Relaxed crystal structures

TiNb2Ge2 (P4/mbm), relaxed in r2SCAN:
{"group": "P4/mbm", "cell": {"a": 6.78, "c": 3.574}, "sites": [["Nb", "4g", 0.1693, 0.6693, 0], ["Ti", "2b", 0, 0, 0.5], ["Ge", "4h", 0.3669, 0.8669, 0.5]]}

TiTa2Ge2 (P4/mbm), relaxed in r2SCAN:
{"group": "P4/mbm", "cell": {"a": 6.744, "c": 3.567}, "sites": [["Ta", "4g", 0.1682, 0.6682, 0], ["Ti", "2b", 0, 0, 0.5], ["Ge", "4h", 0.366, 0.866, 0.5]]}

Ti2ReGe2 (P4/mbm), no spin, relaxed in r2SCAN:
{"group": "P4/mbm", "cell": {"a": 6.522, "c": 3.579}, "sites": [["Ti", "4g", 0.1681, 0.6681, 0], ["Re", "2b", 0, 0, 0.5], ["Ge", "4h", 0.3651, 0.8651, 0.5]]}

Ta2Be2Ge (P4/mbm), no spin, relaxed in r2SCAN:
{"group": "P4/mbm", "cell": {"a": 5.999, "c": 3.599}, "sites": [["Ta", "4g", 0.179, 0.679, 0], ["Ge", "2b", 0, 0, 0.5], ["Be", "4h", 0.3818, 0.8818, 0.5]]}

Zr2WGe2 (P4/mbm), relaxed in r2SCAN:
{"group": "P4/mbm", "cell": {"a": 6.818, "c": 3.819}, "sites": [["Zr", "4g", 0.1729, 0.6729, 0], ["W", "2b", 0, 0, 0.5], ["Ge", "4h", 0.3679, 0.8679, 0.5]]}

TiNb2Ge2 (Pmc21), relaxed in r2SCAN:
{"group": "Pmc2_1", "cell": {"a": 3.532, "b": 6.836, "c": 6.813}, "sites": [["Ti", "2a", 0, 0.4188, 0.169], ["Nb", "2a", 0, 0.0802, 0.8274], ["Nb", "2b", 0.5, 0.7518, 0.0009], ["Ge", "2b", 0.5, 0.612, 0.3681], ["Ge", "2b", 0.5, 0.8749, 0.6308]]}

TiNb2Ge2 (Cmmm), relaxed in r2SCAN:
{"group": "Cmmm", "cell": {"a": 9.62, "b": 9.697, "c": 3.527}, "sites": [["Ti", "4g", 0.1697, 0, 0], ["Nb", "4i", 0, 0.3308, 0], ["Nb", "4f", 0.25, 0.25, 0.5], ["Ge", "4h", 0.3653, 0, 0.5], ["Ge", "4j", 0, 0.1287, 0.5]]}
